Relaxed structures: Fm-3m Ag(100) on Pbcm PbO(100)

10 cells of Ag(100) on 3 of PbO(100), with [011] along [010]; the film is strained by −1.8% and −4.7% in the plane and +4.3% along its normal. The learned potential PET-MAD placed the film on the substrate, for up to three pairs of terminations. DFT then relaxed up to 6 Å on each side of the interface, with the rest of the substrate held and the rest of the film rigid, and the same atoms of each slab alone.

The interface (Ag60O48Pb48), relaxed in r2SCAN+rVV10:
156
Lattice="0 5.5022 0 -14.1719 0 0 0 0 48" pbc="T T F"
Pb -10.617 2.788 7.059
Pb -5.893 2.788 7.059
Pb -1.169 2.788 7.059
Pb -12.979 5.42 7.057
Pb -8.255 5.42 7.057
Pb -3.531 5.42 7.057
O -12.978 3.232 7.622
O -8.254 3.232 7.622
O -3.53 3.232 7.622
O -10.617 4.978 7.621
O -5.893 4.978 7.621
O -1.169 4.978 7.621
O -12.98 0.485 9.212
O -8.256 0.485 9.212
O -3.532 0.485 9.212
O -10.615 2.225 9.215
O -5.891 2.225 9.215
O -1.167 2.225 9.215
Pb -10.614 0.038 9.776
Pb -5.891 0.038 9.776
Pb -1.167 0.038 9.776
Pb -12.976 2.67 9.78
Pb -8.252 2.67 9.78
Pb -3.528 2.67 9.78
Pb -10.629 2.809 12.988
Pb -5.905 2.809 12.988
Pb -1.181 2.809 12.988
Pb -12.991 5.444 12.988
Pb -8.267 5.444 12.988
Pb -3.543 5.444 12.988
O -12.991 3.254 13.558
O -8.267 3.254 13.558
O -3.543 3.254 13.558
O -10.629 4.999 13.558
O -5.905 4.999 13.558
O -1.181 4.999 13.558
O -12.991 0.503 15.15
O -8.267 0.503 15.15
O -3.543 0.503 15.15
O -10.629 2.248 15.15
O -5.905 2.248 15.15
O -1.181 2.248 15.15
Pb -10.629 0.058 15.72
Pb -5.905 0.058 15.72
Pb -1.181 0.058 15.72
Pb -12.991 2.693 15.72
Pb -8.267 2.693 15.72
Pb -3.543 2.693 15.72
Pb -10.629 2.809 18.903
Pb -5.905 2.809 18.903
Pb -1.181 2.809 18.903
Pb -12.991 5.444 18.903
Pb -8.267 5.444 18.903
Pb -3.543 5.444 18.903
O -12.991 3.254 19.473
O -8.267 3.254 19.473
O -3.543 3.254 19.473
O -10.629 4.999 19.473
O -5.905 4.999 19.473
O -1.181 4.999 19.473
O -12.991 0.503 21.065
O -8.267 0.503 21.065
O -3.543 0.503 21.065
O -10.629 2.248 21.065
O -5.905 2.248 21.065
O -1.181 2.248 21.065
Pb -10.629 0.058 21.635
Pb -5.905 0.058 21.635
Pb -1.181 0.058 21.635
Pb -12.991 2.693 21.635
Pb -8.267 2.693 21.635
Pb -3.543 2.693 21.635
Pb -10.628 2.797 24.786
Pb -5.913 2.797 24.776
Pb -1.186 2.797 24.816
Pb -12.991 5.431 24.811
Pb -8.27 5.432 24.769
Pb -3.552 5.431 24.803
O -8.268 3.252 25.332
O -10.629 4.979 25.346
O -5.907 4.978 25.338
O -12.992 3.245 25.362
O -3.545 3.246 25.356
O -1.182 4.984 25.368
O -8.268 0.499 26.92
O -10.626 2.237 26.943
O -5.909 2.231 26.93
O -12.988 0.48 26.976
O -3.55 0.484 26.965
O -1.183 2.249 26.982
Pb -10.605 0.05 27.512
Pb -5.931 0.046 27.509
Pb -1.191 0.056 27.524
Pb -12.976 2.672 27.52
Pb -8.264 2.683 27.505
Pb -3.574 2.674 27.517
Ag -12.63 0.05 30.406
Ag -9.794 0.011 30.417
Ag -6.954 0.019 30.411
Ag -4.12 0.048 30.406
Ag -1.289 0.003 30.442
Ag -12.622 2.798 30.433
Ag -9.787 2.758 30.405
Ag -6.956 2.765 30.406
Ag -4.118 2.795 30.427
Ag -1.283 2.752 30.406
Ag -14.041 1.401 32.514
Ag -11.206 1.406 32.509
Ag -8.372 1.389 32.506
Ag -5.538 1.408 32.507
Ag -2.703 1.4 32.513
Ag -8.372 4.147 32.505
Ag -14.04 4.153 32.516
Ag -11.206 4.153 32.511
Ag -5.539 4.154 32.508
Ag -2.705 4.153 32.514
Ag -12.621 0.027 34.646
Ag -9.791 0.024 34.641
Ag -6.953 0.025 34.641
Ag -4.124 0.028 34.645
Ag -1.286 0.027 34.643
Ag -12.623 2.777 34.643
Ag -9.786 2.775 34.642
Ag -6.958 2.776 34.641
Ag -4.12 2.778 34.642
Ag -1.287 2.778 34.648
Ag -14.041 1.401 36.781
Ag -11.207 1.401 36.781
Ag -8.372 1.401 36.781
Ag -5.538 1.401 36.781
Ag -2.703 1.401 36.781
Ag -14.041 4.153 36.781
Ag -11.207 4.153 36.781
Ag -8.372 4.153 36.781
Ag -5.538 4.153 36.781
Ag -2.703 4.153 36.781
Ag -12.625 0.019 38.912
Ag -9.791 0.019 38.912
Ag -6.957 0.019 38.912
Ag -4.122 0.019 38.912
Ag -1.288 0.019 38.912
Ag -12.625 2.77 38.912
Ag -9.791 2.77 38.912
Ag -6.957 2.77 38.912
Ag -4.122 2.77 38.912
Ag -1.288 2.77 38.912
Ag -14.043 1.396 41.018
Ag -11.209 1.396 41.018
Ag -8.374 1.396 41.018
Ag -5.54 1.396 41.018
Ag -2.706 1.396 41.018
Ag -14.043 4.147 41.018
Ag -11.209 4.147 41.018
Ag -8.374 4.147 41.018
Ag -5.54 4.147 41.018
Ag -2.706 4.147 41.018

The strained slab of Fm-3m Ag(100) alone (Ag60), relaxed in r2SCAN+rVV10:
60
Lattice="0 5.5022 0 -14.1719 0 0 0 0 24" pbc="T T F"
Ag -12.624 0.026 6.698
Ag -9.79 0.026 6.698
Ag -6.955 0.026 6.698
Ag -4.121 0.026 6.698
Ag -1.287 0.026 6.698
Ag -12.624 2.777 6.698
Ag -9.79 2.777 6.698
Ag -6.955 2.777 6.698
Ag -4.121 2.777 6.698
Ag -1.287 2.777 6.698
Ag -14.041 1.401 8.804
Ag -11.206 1.401 8.804
Ag -8.372 1.401 8.804
Ag -5.537 1.401 8.804
Ag -2.703 1.401 8.804
Ag -14.041 4.152 8.804
Ag -11.206 4.152 8.804
Ag -8.372 4.152 8.804
Ag -5.537 4.152 8.804
Ag -2.703 4.152 8.804
Ag -12.623 0.026 10.935
Ag -9.788 0.026 10.935
Ag -6.954 0.026 10.935
Ag -4.12 0.026 10.935
Ag -1.285 0.026 10.935
Ag -12.623 2.777 10.935
Ag -9.788 2.777 10.935
Ag -6.954 2.777 10.935
Ag -4.12 2.777 10.935
Ag -1.285 2.777 10.935
Ag -14.038 1.403 13.065
Ag -11.204 1.403 13.065
Ag -8.37 1.403 13.065
Ag -5.535 1.403 13.065
Ag -2.701 1.403 13.065
Ag -14.038 4.155 13.065
Ag -11.204 4.155 13.065
Ag -8.37 4.155 13.065
Ag -5.535 4.155 13.065
Ag -2.701 4.155 13.065
Ag -12.623 0.021 15.196
Ag -9.788 0.021 15.196
Ag -6.954 0.021 15.196
Ag -4.12 0.021 15.196
Ag -1.285 0.021 15.196
Ag -12.623 2.772 15.196
Ag -9.788 2.772 15.196
Ag -6.954 2.772 15.196
Ag -4.12 2.772 15.196
Ag -1.285 2.772 15.196
Ag -14.041 1.398 17.302
Ag -11.206 1.398 17.302
Ag -8.372 1.398 17.302
Ag -5.538 1.398 17.302
Ag -2.703 1.398 17.302
Ag -14.041 4.149 17.302
Ag -11.206 4.149 17.302
Ag -8.372 4.149 17.302
Ag -5.538 4.149 17.302
Ag -2.703 4.149 17.302
